Relaxed point defects in Sc2Mo3O12 (P-421m)

Each is one defect in a periodic cell, named by the atoms that it adds and removes. Nearby atoms may have rearranged, and its site needn't be the most stable one. Unless it was free, the lattice is the bulk crystal's, which may come from another functional.

Tc in place of one Mo atom (Mo11O48Sc8Tc, charge +1), loosely relaxed in r2SCAN:
68
Lattice="7.1027 7.1027 0 -7.1027 7.1027 0 0 0 10.1472" pbc="T T T"
Mo 0.023 0.023 0.022
Mo 3.508 10.642 0.023
O -0.271 1.442 1.021
O -2.181 3.261 1.035
O 2.192 3.869 0.997
O 0.306 5.664 0.968
O -0.292 8.467 0.968
O -2.116 10.356 0.952
O 2.112 10.957 1.04
O 0.304 12.838 1.06
Sc -1.329 2.235 2.639
Sc 1.292 4.83 2.586
Sc -1.308 9.33 2.609
Sc 1.28 11.956 2.669
O 5.478 7.177 2.899
O -3.456 9.066 2.914
O -3.672 5.104 3.01
O 1.522 6.946 3.012
O -1.613 7.175 2.961
O 3.601 9.017 2.988
O 0.888 2.692 3.125
O -0.875 4.426 3.123
O 3.42 5.104 3.101
O -5.527 7.017 3.098
O 0.848 9.742 3.121
O -0.905 11.519 3.118
Mo -2.117 5.633 3.612
Mo 5.002 5.658 3.624
Mo 2.054 8.507 3.62
Mo -4.979 8.59 3.63
O -1.403 2.172 4.794
O 1.345 4.835 4.846
O -1.37 9.23 4.768
O 1.273 11.994 4.821
O -2.196 5.71 5.37
O 5.027 5.858 5.372
O 2.133 8.396 5.373
O -4.808 8.628 5.385
Mo -1.451 2.042 6.542
Tc 1.411 5.023 6.533
Mo -1.502 9.221 6.512
Mo 1.459 12.054 6.553
O 2.657 6.137 6.938
O -4.467 6.247 6.985
O -2.148 10.765 7.033
O 0.109 1.437 7.075
O -0.067 5.659 7.079
O -2.653 7.941 7.05
O 4.377 7.979 7.062
O 2.155 10.548 7.101
O -1.797 3.629 7.213
O 0.07 8.873 7.208
O 1.757 3.535 7.27
O -0.073 12.428 7.309
Sc -2.336 5.777 7.497
Sc 4.948 5.8 7.507
Sc -4.837 8.334 7.497
Sc 2.224 8.47 7.505
O 1.366 7.323 9.022
O -3.333 4.913 9.096
O 3.862 4.991 9.091
O -1.423 6.714 9.109
O 5.734 6.839 9.132
O -3.86 9.302 9.055
O -5.668 7.398 9.154
O 3.187 9.219 9.19
Mo -0.01 7.062 10.1
Mo -3.525 10.678 10.104

Tc in place of one Mo atom (Mo11O48Sc8Tc, charge -1, atomic moments summing to 1.8 μB), relaxed in r2SCAN:
68
Lattice="7.1027 7.1027 0 -7.1027 7.1027 0 0 0 10.1472" pbc="T T T"
Mo -0.012 7.101 0.031
Mo -3.555 10.636 0.029
O -0.301 1.4 0.998
O -2.142 3.251 0.991
O 2.142 3.827 1.048
O 0.283 5.693 1.047
O -0.277 8.519 1.048
O -2.135 10.371 1.041
O 2.145 10.941 0.997
O 0.287 12.791 0.994
Sc -1.299 2.253 2.627
Sc 1.302 11.955 2.633
Sc 1.304 4.855 2.697
Sc -1.298 9.357 2.654
O -5.512 7.001 2.94
O -3.654 5.129 2.961
O 3.469 5.149 2.96
O 1.6 7.024 2.962
O -1.591 7.197 2.968
O 5.53 7.207 2.971
O -3.456 9.076 2.974
O 3.659 9.083 2.957
O 0.863 2.653 3.116
O -0.898 4.415 3.111
O 0.884 9.79 3.123
O -0.868 11.535 3.117
Mo -2.106 5.646 3.599
Mo 5.013 5.656 3.602
Mo -5.006 8.546 3.595
Mo 2.111 8.568 3.599
O -1.364 2.194 4.767
O 1.338 4.901 4.755
O -1.351 9.307 4.786
O 1.361 12.03 4.771
O -2.206 5.747 5.343
O 4.908 5.743 5.347
O -4.913 8.431 5.338
O 2.215 8.471 5.344
Mo -1.452 2.102 6.519
Tc 1.423 4.97 6.536
Mo -1.438 9.207 6.541
Mo 1.457 12.12 6.532
O -4.423 6.229 7.028
O -2.661 7.992 7.022
O 4.436 7.978 7.018
O 2.683 6.237 7.063
O 0.098 1.597 7.151
O 2.048 3.426 7.216
O -1.969 3.647 7.152
O -0.118 5.576 7.239
O 0.106 8.675 7.166
O 1.955 10.561 7.157
O -1.943 10.753 7.187
O -0.096 12.639 7.155
Sc -2.175 5.802 7.498
Sc 4.772 5.796 7.493
Sc 2.25 8.322 7.489
Sc -4.851 8.473 7.494
O -3.241 4.943 9.118
O 5.671 6.804 9.123
O -5.719 7.41 9.114
O 3.257 9.23 9.114
O 3.84 4.936 9.163
O -1.441 6.84 9.193
O 1.39 7.399 9.167
O -3.821 9.208 9.191
Mo 7.087 7.096 10.125
Mo 3.551 10.641 10.123

Tc in place of one Mo atom (Mo11O48Sc8Tc, charge -3), loosely relaxed in r2SCAN:
68
Lattice="7.1027 7.1027 0 -7.1027 7.1027 0 0 0 10.1472" pbc="T T T"
Mo -3.577 10.541 0.023
Mo 0.09 7.126 0.062
O -0.488 1.353 0.977
O 0.442 5.706 1.037
O -2.11 10.318 0.983
O 2.151 11.026 0.964
O -2.156 3.34 1.059
O 2.167 3.71 1.11
O -0.221 8.496 1.138
O 0.238 12.797 1.06
Sc -1.328 2.244 2.671
O 3.514 5.456 2.73
Sc -1.32 9.35 2.673
Sc 1.322 11.968 2.664
Sc 1.357 4.831 2.761
O -5.215 6.988 2.778
O -1.855 7.182 2.842
O 3.641 8.766 2.765
O 0.781 2.527 3.1
O -0.808 4.501 3.128
O -3.433 9.323 3.111
O 0.964 9.841 3.122
O -0.93 11.479 3.112
O -3.646 4.841 3.156
O 5.805 7.219 3.245
O 1.351 7 3.27
Mo -2.128 5.619 3.609
Mo 5.027 5.677 3.595
Mo 2.111 8.547 3.615
Mo -4.96 8.551 3.565
O -1.527 2.358 4.747
O 1.604 4.672 4.723
O -1.26 9.224 4.778
O 1.264 12.112 4.763
O 4.698 5.552 5.317
O -4.958 8.314 5.3
O 2.412 8.693 5.343
O -2.102 5.85 5.351
Mo -1.506 2.156 6.507
Tc 1.509 4.878 6.525
Mo -1.357 9.132 6.541
Mo 1.331 12.205 6.533
O -4.463 6.211 7.031
O 2.614 6.324 7.04
O 4.486 7.928 7.014
O -2.64 7.986 7.044
O 0.079 1.709 7.099
O 0.168 8.453 7.082
O -0.21 12.867 7.053
O 2.169 3.3 7.175
O -2.099 3.673 7.182
O 1.683 10.63 7.228
O -1.739 10.7 7.233
O -0.081 5.389 7.264
Sc 4.666 5.755 7.447
Sc -2.067 5.786 7.491
Sc 2.307 8.344 7.458
Sc -4.862 8.438 7.459
O 3.73 4.813 9.092
O -5.866 7.393 9.085
O 3.331 9.338 9.065
O -3.187 5.053 9.174
O 5.552 6.662 9.176
O -1.309 6.868 9.182
O 1.494 7.508 9.231
O -3.858 9.068 9.263
Mo -3.522 3.618 10.125
Mo 6.976 7.048 10.13

Tc in place of one Mo atom (Mo11O48Sc8Tc, charge -2, atomic moments summing to 1 μB), relaxed in r2SCAN:
68
Lattice="7.1027 7.1027 0 -7.1027 7.1027 0 0 0 10.1472" pbc="T T T"
Mo 0.072 7.118 0.049
Mo -3.567 10.558 0.03
O -0.451 1.368 0.983
O -2.171 3.309 1.046
O 0.413 5.698 1.025
O -2.115 10.299 0.994
O 2.14 11.008 0.956
O 2.17 3.749 1.104
O -0.234 8.491 1.117
O 0.259 12.802 1.053
Sc -1.326 2.242 2.662
Sc 1.334 4.847 2.728
Sc -1.318 9.344 2.677
Sc 1.319 11.953 2.658
O 3.496 5.428 2.782
O -5.233 6.988 2.82
O -1.858 7.179 2.847
O 3.642 8.781 2.798
O 0.796 2.544 3.105
O -0.826 4.49 3.111
O -3.654 4.85 3.119
O -3.45 9.317 3.108
O 0.96 9.83 3.129
O -0.932 11.477 3.113
O 1.351 6.997 3.22
O 5.784 7.21 3.211
Mo -2.141 5.614 3.598
Mo 5.026 5.672 3.606
Mo 2.105 8.533 3.618
Mo -4.966 8.551 3.584
O 1.515 4.708 4.741
O -1.513 2.338 4.76
O -1.266 9.22 4.786
O 1.271 12.119 4.765
O 4.741 5.58 5.338
O -2.143 5.831 5.343
O -4.95 8.332 5.326
O 2.383 8.62 5.355
Mo -1.501 2.152 6.514
Tc 1.491 4.894 6.524
Mo -1.352 9.134 6.547
Mo 1.357 12.202 6.531
O -4.447 6.222 7.041
O 4.488 7.932 7.026
O -2.646 7.993 7.046
O 0.099 1.735 7.088
O 2.656 6.253 7.066
O 0.173 8.465 7.1
O -0.182 12.849 7.078
O 2.194 3.384 7.21
O -2.095 3.664 7.179
O -0.096 5.435 7.187
O 1.723 10.626 7.198
O -1.732 10.701 7.233
Sc -2.124 5.801 7.481
Sc 4.744 5.751 7.472
Sc 2.299 8.329 7.473
Sc -4.859 8.435 7.472
O 3.785 4.828 9.111
O -5.845 7.412 9.077
O 3.305 9.323 9.054
O -3.194 5.033 9.158
O 5.579 6.691 9.178
O -1.318 6.84 9.159
O 1.483 7.478 9.218
O -3.872 9.107 9.235
Mo -3.537 3.603 10.117
Mo 7.004 7.062 10.137

Tc in place of one Mo atom (Mo23O96Sc16Tc, atomic moments summing to 0.9 μB), relaxed in r2SCAN:
136
Lattice="-14.2055 0 0 0 -14.2055 0 -7.1027 -7.1027 10.1472" pbc="T T T"
Mo -3.54 -10.668 0
Mo -7.103 -7.104 0
Mo 0.001 -7.103 0.001
Mo -10.665 -3.537 0
Tc 0 0 -0.001
O -7.397 -12.802 1.017
O -9.264 -10.961 1.015
O -2.132 -10.981 1.01
O -12.069 -10.369 1.02
O -4.946 -10.371 1.016
O -13.914 -8.508 1.017
O -6.809 -8.512 1.012
O -14.498 -5.699 1.019
O -7.398 -5.698 1.014
O -9.26 -3.836 1.016
O -2.139 -3.839 1.022
O -12.073 -3.23 1.01
O -4.946 -3.248 1.012
O -6.811 -1.405 1.014
O -14.455 -12.835 1.058
O -13.95 -1.373 1.053
Sc -8.407 -11.958 2.644
Sc -12.907 -9.354 2.646
Sc -5.8 -9.358 2.638
Sc -15.506 -4.853 2.647
Sc -8.407 -4.85 2.639
Sc -5.801 -2.25 2.642
Sc -15.506 -11.967 2.656
Sc -12.906 -2.241 2.655
O -10.754 -16.174 2.986
O -3.65 -16.174 2.984
O -12.631 -14.305 2.996
O -5.522 -14.304 2.979
O -15.786 -14.11 2.994
O -8.687 -14.109 2.98
O -10.559 -12.242 2.985
O -3.454 -12.24 2.985
O -10.754 -9.073 2.972
O -3.648 -9.075 2.975
O -12.625 -7.201 2.978
O -5.519 -7.203 2.971
O -15.79 -7.007 2.978
O -8.689 -7.005 2.972
O -10.56 -5.134 2.974
O -3.454 -5.136 2.972
O -13.329 -11.529 3.136
O -6.227 -11.534 3.119
O -15.086 -9.781 3.118
O -7.982 -9.779 3.112
O -13.327 -4.426 3.118
O -6.225 -4.428 3.112
O -15.083 -2.677 3.135
O -7.981 -2.673 3.119
Mo -16.305 -15.661 3.617
Mo -9.202 -15.658 3.612
Mo -12.11 -12.753 3.618
Mo -5.006 -12.755 3.611
Mo -16.305 -8.557 3.608
Mo -9.204 -8.556 3.601
Mo -12.108 -5.651 3.608
Mo -5.004 -5.652 3.6
O -12.848 -16.402 4.798
O -5.748 -16.399 4.787
O -15.565 -12.011 4.798
O -8.458 -12.013 4.787
O -12.849 -9.296 4.791
O -5.75 -9.3 4.782
O -15.564 -4.91 4.791
O -8.461 -4.905 4.78
O -9.297 -8.462 5.35
O -4.907 -5.744 5.349
O -16.402 -15.562 5.366
O -9.295 -15.561 5.36
O -4.911 -12.85 5.36
O -12.009 -12.85 5.366
O -16.397 -8.461 5.357
O -12.014 -5.745 5.356
Mo -12.753 -16.305 6.546
Mo -5.651 -16.303 6.535
Mo -15.657 -12.105 6.547
Mo -8.554 -12.106 6.536
Mo -12.752 -9.201 6.539
Mo -5.649 -9.2 6.53
Mo -15.658 -5.003 6.539
Mo -8.556 -5.004 6.529
O -18.635 -15.082 7.026
O -11.529 -15.084 7.034
O -16.88 -13.326 7.034
O -9.775 -13.328 7.027
O -18.63 -7.979 7.01
O -11.527 -7.981 7.027
O -16.883 -6.222 7.028
O -9.78 -6.226 7.01
O -12.236 -17.855 7.176
O -5.134 -17.854 7.162
O -16.175 -17.661 7.173
O -9.067 -17.659 7.163
O -14.304 -15.789 7.176
O -7.199 -15.786 7.168
O -14.106 -12.62 7.176
O -7.004 -12.622 7.168
O -12.233 -10.749 7.173
O -5.136 -10.749 7.164
O -16.173 -10.555 7.176
O -9.068 -10.555 7.163
O -14.301 -8.684 7.17
O -7.199 -8.678 7.156
O -14.108 -5.519 7.169
O -7.005 -5.523 7.151
Sc -16.459 -15.509 7.509
Sc -9.351 -15.508 7.504
Sc -19.059 -12.902 7.504
Sc -11.951 -12.902 7.509
Sc -16.456 -8.402 7.501
Sc -9.342 -8.401 7.492
Sc -19.068 -5.802 7.49
Sc -11.955 -5.803 7.5
O -18.08 -19.178 9.137
O -10.939 -19.17 9.125
O -17.474 -16.363 9.13
O -10.349 -16.363 9.134
O -15.613 -14.499 9.133
O -8.507 -14.496 9.131
O -19.902 -13.912 9.131
O -12.798 -13.912 9.134
O -10.936 -12.05 9.131
O -18.06 -12.048 9.133
O -17.47 -9.24 9.126
O -10.332 -9.235 9.137
O -15.611 -7.392 9.128
O -8.479 -7.353 9.094
O -19.939 -6.85 9.088
O -12.8 -6.811 9.129
Mo -17.772 -17.768 10.146
Mo -10.641 -10.643 10.146
Mo -14.206 -7.102 10.146

Tc in place of one Mo atom (Mo11O48Sc8Tc, charge +1), loosely relaxed in HSE06:
68
Lattice="7.1027 7.1027 0 -7.1027 7.1027 0 0 0 10.1472" pbc="T T T"
Tc -0.002 0.002 0
Mo -3.551 3.553 0.033
Mo 0 7.104 0
O -0.279 1.354 0.963
O -2.163 3.185 1.038
O 2.183 3.892 0.989
O 0.301 5.72 1.02
O -0.299 8.487 1.02
O -2.183 10.314 0.987
O 2.165 11.023 1.04
O 0.281 12.852 0.959
Sc 1.311 4.874 2.632
Sc -1.312 9.334 2.631
Sc -1.343 2.273 2.723
Sc 1.342 11.936 2.724
O -5.53 6.997 2.943
O 5.527 7.21 2.942
O -3.638 5.132 3.048
O 3.49 5.161 2.963
O 1.597 7.026 3.017
O -1.599 7.182 3.016
O -3.492 9.046 2.96
O 3.636 9.076 3.044
O 0.86 2.647 3.064
O -0.888 4.428 3.143
O 0.887 9.781 3.144
O -0.862 11.561 3.061
Mo -2.093 5.646 3.65
Mo 5.027 5.666 3.574
Mo -5.028 8.541 3.573
Mo 2.092 8.562 3.649
O -1.357 2.167 4.835
O 1.371 4.915 4.766
O -1.373 9.293 4.764
O 1.35 12.045 4.838
O 4.941 5.751 5.312
O -4.939 8.456 5.31
O -2.187 5.733 5.383
O 2.189 8.476 5.382
Mo 1.458 5.01 6.499
Mo -1.458 9.197 6.497
Mo -1.44 2.078 6.573
Mo 1.436 12.132 6.576
O 2.678 6.216 7.004
O -2.678 7.993 7.004
O 1.974 3.466 7.103
O -0.078 5.505 7.132
O -4.456 6.242 7.085
O 4.456 7.966 7.086
O 0.078 8.701 7.129
O -1.971 10.741 7.102
O 0.106 1.577 7.2
O -1.944 3.614 7.187
O 1.941 10.595 7.187
O -0.107 12.635 7.209
Sc 4.83 5.761 7.425
Sc -4.832 8.446 7.424
Sc -2.23 5.793 7.516
Sc 2.23 8.416 7.516
O 3.916 4.937 9.107
O -1.384 6.804 9.127
O 1.383 7.404 9.126
O -3.921 9.264 9.111
O -3.211 4.922 9.16
O 5.743 6.824 9.191
O -5.756 7.385 9.18
O 3.21 9.288 9.16
Mo 3.55 3.55 10.115

Tc in place of one Mo atom (Mo11O48Sc8Tc, atomic moments summing to 0.9 μB), relaxed in HSE06:
68
Lattice="7.1027 7.1027 0 -7.1027 7.1027 0 0 0 10.1472" pbc="T T T"
Tc -0.001 0.001 0
Mo -3.552 3.552 0.002
Mo 0 7.104 0
O -2.168 3.205 1.008
O 2.177 3.888 1.018
O 0.306 5.72 1.017
O -0.304 8.488 1.018
O -2.175 10.32 1.013
O 2.17 11 1.013
O -0.273 1.353 1.056
O 0.278 12.853 1.054
Sc 1.309 4.87 2.649
Sc -1.312 9.338 2.648
Sc -1.311 2.233 2.654
Sc 1.309 11.974 2.656
O -3.635 5.142 3.014
O 3.468 5.145 3.003
O -5.516 7.022 3.012
O 1.592 7.026 2.992
O -1.595 7.182 2.992
O 5.51 7.185 3.01
O -3.471 9.06 2.994
O 3.632 9.066 3.008
O 0.881 2.678 3.125
O -0.888 4.429 3.112
O 0.886 9.78 3.114
O -0.883 11.53 3.122
Mo -2.091 5.644 3.623
Mo 5.01 5.642 3.621
Mo -5.011 8.565 3.619
Mo 2.09 8.564 3.621
O -1.377 2.189 4.792
O 1.361 4.934 4.791
O -1.366 9.275 4.789
O 1.369 12.024 4.794
O -2.168 5.74 5.358
O 4.921 5.732 5.356
O -4.915 8.478 5.354
O 2.171 8.468 5.357
Mo -1.463 2.094 6.526
Mo 1.459 5.014 6.526
Mo -1.46 9.195 6.525
Mo 1.461 12.116 6.528
O -4.425 6.221 7.023
O 2.677 6.217 7.033
O -2.676 7.992 7.034
O 4.425 7.987 7.024
O 0.082 1.59 7.131
O 1.961 3.47 7.138
O 1.956 10.573 7.148
O -1.96 10.738 7.138
O -0.081 12.618 7.141
O -1.956 3.635 7.152
O -0.078 5.511 7.158
O 0.078 8.696 7.153
Sc -2.234 5.793 7.5
Sc 4.87 5.795 7.494
Sc -4.87 8.414 7.491
Sc 2.233 8.415 7.498
O -3.218 4.929 9.134
O 3.895 4.933 9.136
O -1.385 6.799 9.131
O 5.746 6.83 9.095
O -5.755 7.379 9.088
O 1.383 7.409 9.129
O -3.901 9.271 9.139
O 3.214 9.281 9.132
Mo 3.55 3.552 10.145

Tc in place of one Mo atom (Mo11O48Sc8Tc, charge -1, atomic moments summing to 1.8 μB), relaxed in HSE06:
68
Lattice="7.1027 7.1027 0 -7.1027 7.1027 0 0 0 10.1472" pbc="T T T"
Tc 0 0.002 0.001
Mo 3.551 3.553 0.023
Mo -0.001 7.102 0.001
O -0.336 1.418 1.05
O -2.174 3.278 0.997
O 2.159 3.847 1.04
O 0.327 5.72 1.011
O -0.327 8.483 1.015
O -2.152 10.362 1.031
O 2.173 10.924 1.001
O 0.346 12.794 1.049
Sc -1.288 2.218 2.594
Sc 1.285 11.989 2.597
Sc 1.309 4.852 2.66
Sc -1.314 9.357 2.656
O 3.617 9.044 2.949
O 3.456 5.137 3.015
O -3.622 5.162 2.957
O 1.579 7.013 2.995
O -1.583 7.193 3.001
O -3.46 9.064 2.991
O -0.87 4.446 3.097
O -5.508 7.036 3.061
O 5.501 7.172 3.052
O 0.867 9.762 3.101
O 0.889 2.685 3.158
O -0.892 11.524 3.151
Mo -2.089 5.646 3.603
Mo -4.996 8.578 3.647
Mo 2.087 8.559 3.599
Mo 4.998 5.63 3.65
O -1.411 2.219 4.766
O 1.37 4.92 4.813
O -1.384 9.293 4.809
O 1.393 11.998 4.769
O -2.186 5.722 5.339
O 2.188 8.478 5.335
O 4.901 5.708 5.382
O -4.879 8.509 5.377
Mo -1.473 2.106 6.497
Mo 1.453 5.019 6.548
Mo -1.458 9.192 6.545
Mo 1.474 12.101 6.5
O -4.419 6.214 6.993
O 2.66 6.234 7.047
O -2.657 7.973 7.05
O 4.419 7.997 6.995
O 0.07 1.588 7.076
O 0.091 8.686 7.145
O 1.968 10.561 7.14
O -0.066 12.604 7.1
O 1.931 3.485 7.195
O -1.951 3.645 7.154
O -0.09 5.533 7.153
O -1.943 10.723 7.193
Sc -2.252 5.791 7.492
Sc -4.885 8.39 7.55
Sc 2.25 8.415 7.488
Sc 4.886 5.82 7.554
O -3.261 4.948 9.112
O 3.82 4.932 9.148
O -1.386 6.777 9.14
O 5.686 6.764 9.102
O -5.693 7.449 9.095
O 1.377 7.431 9.133
O -3.826 9.279 9.147
O 3.253 9.259 9.111
Mo 3.549 10.654 10.123
